Relaxed surfaces of IrPt (P4/nmm)

Miller indices refer to the conventional cell with roughly a = 2.7 Å, c = 7.8 Å. A slab's termination, or an adsorbate's site, needn't be the most stable one. Unless it was free, the lattice is the bulk crystal's, which may come from another functional.

A (102) slab (8 Ir and 8 Pt atoms), relaxed in r2SCAN:
16
Lattice="2.744 0 0 0 9.573 0 0 0 21.154" pbc="T T F"
Pt 2.058 2.795 7.19
Pt 0.686 5.296 7.216
Ir 0.686 0.381 7.273
Ir 2.058 7.683 7.299
Ir 0.686 8.356 9.444
Pt 2.058 1.217 9.458
Pt 0.686 3.69 9.485
Ir 2.058 6.07 9.508
Ir 0.686 6.784 11.646
Pt 0.686 2.064 11.696
Ir 2.058 4.497 11.71
Pt 2.058 9.164 11.669
Ir 2.058 2.899 13.881
Ir 0.686 5.171 13.855
Pt 2.058 7.558 13.938
Pt 0.686 0.485 13.964

A (102) slab with N added as an adsorbate (24 Ir, 1 N and 24 Pt atoms), relaxed in r2SCAN with the first 24 atoms held:
49
Lattice="8.2321 0 0 0 9.573 0 0 0 21.154" pbc="T T F"
Pt 2.058 2.795 5.94
Pt 4.802 2.795 5.94
Pt 7.546 2.795 5.94
Ir 0.686 0.381 6.023
Ir 3.43 0.381 6.023
Ir 6.174 0.381 6.023
Pt 0.686 5.296 5.966
Pt 3.43 5.296 5.966
Pt 6.174 5.296 5.966
Ir 2.058 7.683 6.049
Ir 4.802 7.683 6.049
Ir 7.546 7.683 6.049
Pt 2.058 1.217 8.208
Pt 4.802 1.217 8.208
Pt 7.546 1.217 8.208
Pt 0.686 3.69 8.235
Pt 3.43 3.69 8.235
Pt 6.174 3.69 8.235
Ir 0.686 8.356 8.194
Ir 3.43 8.356 8.194
Ir 6.174 8.356 8.194
Ir 2.058 6.07 8.258
Ir 4.802 6.07 8.258
Ir 7.546 6.07 8.258
Ir 0.686 6.779 10.401
Ir 3.429 6.778 10.389
Ir 6.176 6.778 10.389
Pt 2.059 9.164 10.411
Pt 4.802 9.171 10.407
Pt 7.546 9.164 10.411
Pt 0.686 2.082 10.464
Pt 3.42 2.086 10.467
Pt 6.184 2.086 10.467
Ir 2.053 4.494 10.45
Ir 4.802 4.489 10.455
Ir 7.551 4.494 10.45
Ir 3.479 5.196 12.6
Ir 6.125 5.196 12.6
Pt 0.686 0.417 12.705
Pt 3.425 0.479 12.705
Pt 6.179 0.479 12.705
Ir 4.802 2.896 12.657
Ir 0.686 5.171 12.705
Pt 2.052 7.526 12.679
Pt 7.552 7.526 12.679
Pt 4.802 7.584 12.688
Ir 2.099 2.855 12.767
Ir 7.505 2.855 12.767
N 0.686 3.595 13.873

A (102) slab with N added as an adsorbate (24 Ir, 1 N and 24 Pt atoms), relaxed in r2SCAN with the first 24 atoms held:
49
Lattice="8.2321 0 0 0 9.573 0 0 0 21.154" pbc="T T F"
Pt 2.058 2.795 5.94
Pt 4.802 2.795 5.94
Pt 7.546 2.795 5.94
Ir 0.686 0.381 6.023
Ir 3.43 0.381 6.023
Ir 6.174 0.381 6.023
Pt 0.686 5.296 5.966
Pt 3.43 5.296 5.966
Pt 6.174 5.296 5.966
Ir 2.058 7.683 6.049
Ir 4.802 7.683 6.049
Ir 7.546 7.683 6.049
Pt 2.058 1.217 8.208
Pt 4.802 1.217 8.208
Pt 7.546 1.217 8.208
Pt 0.686 3.69 8.235
Pt 3.43 3.69 8.235
Pt 6.174 3.69 8.235
Ir 0.686 8.356 8.194
Ir 3.43 8.356 8.194
Ir 6.174 8.356 8.194
Ir 2.058 6.07 8.258
Ir 4.802 6.07 8.258
Ir 7.546 6.07 8.258
Pt 0.686 2.072 10.446
Ir 0.686 6.789 10.38
Ir 3.427 6.781 10.393
Ir 6.177 6.781 10.393
Pt 2.051 9.175 10.427
Pt 4.802 9.169 10.394
Pt 7.553 9.174 10.427
Pt 3.422 2.081 10.467
Pt 6.181 2.081 10.467
Ir 2.049 4.491 10.47
Ir 4.802 4.5 10.452
Ir 7.555 4.491 10.47
Ir 0.686 5.239 12.598
Ir 3.442 5.19 12.609
Ir 6.162 5.19 12.609
Pt 3.458 0.452 12.7
Pt 6.146 0.451 12.7
Ir 2.126 2.917 12.719
Ir 4.802 2.905 12.66
Ir 7.478 2.917 12.719
Pt 2.059 7.563 12.692
Pt 4.802 7.566 12.681
Pt 7.545 7.563 12.692
Pt 0.686 0.422 12.839
N 0.686 2.229 13.759

A (102) slab with N added as an adsorbate (24 Ir, 1 N and 24 Pt atoms), relaxed in r2SCAN with the first 24 atoms held:
49
Lattice="8.2321 0 0 0 9.573 0 0 0 21.154" pbc="T T F"
Pt 2.058 2.795 5.94
Pt 4.802 2.795 5.94
Pt 7.546 2.795 5.94
Ir 0.686 0.381 6.023
Ir 3.43 0.381 6.023
Ir 6.174 0.381 6.023
Pt 0.686 5.296 5.966
Pt 3.43 5.296 5.966
Pt 6.174 5.296 5.966
Ir 2.058 7.683 6.049
Ir 4.802 7.683 6.049
Ir 7.546 7.683 6.049
Pt 2.058 1.217 8.208
Pt 4.802 1.217 8.208
Pt 7.546 1.217 8.208
Pt 0.686 3.69 8.235
Pt 3.43 3.69 8.235
Pt 6.174 3.69 8.235
Ir 0.686 8.356 8.194
Ir 3.43 8.356 8.194
Ir 6.174 8.356 8.194
Ir 2.058 6.07 8.258
Ir 4.802 6.07 8.258
Ir 7.546 6.07 8.258
Pt 6.174 2.052 10.428
Ir 2.058 4.491 10.431
Ir 0.696 6.772 10.404
Ir 3.42 6.772 10.404
Ir 6.174 6.771 10.394
Pt 2.058 9.169 10.404
Pt 4.8 9.16 10.409
Pt 7.549 9.16 10.409
Pt 0.694 2.081 10.463
Pt 3.422 2.081 10.463
Ir 4.789 4.496 10.48
Ir 7.56 4.496 10.48
Ir 4.854 2.856 12.622
Ir 7.494 2.856 12.622
Ir 6.174 5.16 12.619
Pt 6.174 0.444 12.712
Pt 0.68 0.481 12.738
Pt 3.436 0.481 12.738
Ir 2.058 2.793 12.734
Ir 0.626 5.226 12.681
Ir 3.49 5.226 12.681
Pt 2.058 7.611 12.682
Pt 4.804 7.577 12.692
Pt 7.544 7.577 12.692
N 2.058 4.431 13.724

A (102) slab with O added as an adsorbate (24 Ir, 1 O and 24 Pt atoms), relaxed in r2SCAN with the first 24 atoms held:
49
Lattice="8.2321 0 0 0 9.573 0 0 0 21.154" pbc="T T F"
Pt 2.058 2.795 5.94
Pt 4.802 2.795 5.94
Pt 7.546 2.795 5.94
Ir 0.686 0.381 6.023
Ir 3.43 0.381 6.023
Ir 6.174 0.381 6.023
Pt 0.686 5.296 5.966
Pt 3.43 5.296 5.966
Pt 6.174 5.296 5.966
Ir 2.058 7.683 6.049
Ir 4.802 7.683 6.049
Ir 7.546 7.683 6.049
Pt 2.058 1.217 8.208
Pt 4.802 1.217 8.208
Pt 7.546 1.217 8.208
Pt 0.686 3.69 8.235
Pt 3.43 3.69 8.235
Pt 6.174 3.69 8.235
Ir 0.686 8.356 8.194
Ir 3.43 8.356 8.194
Ir 6.174 8.356 8.194
Ir 2.058 6.07 8.258
Ir 4.802 6.07 8.258
Ir 7.546 6.07 8.258
Ir 2.063 4.49 10.441
Ir 7.543 4.49 10.441
Ir 0.687 6.757 10.43
Ir 3.431 6.778 10.391
Ir 6.176 6.778 10.39
Pt 2.058 9.159 10.408
Pt 4.804 9.173 10.406
Pt 7.549 9.159 10.407
Pt 0.687 2.074 10.459
Pt 3.416 2.086 10.479
Pt 6.191 2.086 10.48
Ir 4.802 4.492 10.456
Ir 0.687 5.161 12.633
Ir 3.472 5.204 12.601
Ir 6.135 5.204 12.599
Pt 0.688 0.435 12.706
Pt 3.425 0.473 12.708
Pt 6.184 0.472 12.708
Ir 2.114 2.867 12.721
Ir 4.802 2.904 12.654
Ir 7.495 2.865 12.719
Pt 2.06 7.545 12.684
Pt 7.548 7.544 12.684
Pt 4.804 7.592 12.689
O 0.688 3.597 13.96

A (102) slab with O added as an adsorbate (24 Ir, 1 O and 24 Pt atoms), relaxed in r2SCAN with the first 24 atoms held:
49
Lattice="8.2321 0 0 0 9.573 0 0 0 21.154" pbc="T T F"
Pt 2.058 2.795 5.94
Pt 4.802 2.795 5.94
Pt 7.546 2.795 5.94
Ir 0.686 0.381 6.023
Ir 3.43 0.381 6.023
Ir 6.174 0.381 6.023
Pt 0.686 5.296 5.966
Pt 3.43 5.296 5.966
Pt 6.174 5.296 5.966
Ir 2.058 7.683 6.049
Ir 4.802 7.683 6.049
Ir 7.546 7.683 6.049
Pt 2.058 1.217 8.208
Pt 4.802 1.217 8.208
Pt 7.546 1.217 8.208
Pt 0.686 3.69 8.235
Pt 3.43 3.69 8.235
Pt 6.174 3.69 8.235
Ir 0.686 8.356 8.194
Ir 3.43 8.356 8.194
Ir 6.174 8.356 8.194
Ir 2.058 6.07 8.258
Ir 4.802 6.07 8.258
Ir 7.546 6.07 8.258
Pt 0.687 2.074 10.433
Pt 3.429 2.074 10.433
Pt 6.174 2.083 10.444
Ir 0.683 6.781 10.392
Ir 3.433 6.781 10.392
Ir 6.174 6.788 10.395
Pt 2.058 9.153 10.445
Pt 4.803 9.176 10.409
Pt 7.545 9.176 10.409
Ir 2.058 4.514 10.477
Ir 4.785 4.512 10.479
Ir 7.563 4.512 10.479
Ir 2.058 2.875 12.62
Ir 4.784 2.912 12.629
Ir 7.565 2.912 12.629
Ir 6.174 5.179 12.604
Pt 0.668 0.528 12.715
Pt 3.448 0.528 12.715
Pt 6.174 0.532 12.724
Ir 0.603 5.18 12.697
Ir 3.513 5.18 12.697
Pt 4.822 7.62 12.675
Pt 7.526 7.62 12.675
Pt 2.058 7.687 12.713
O 2.058 5.93 13.86
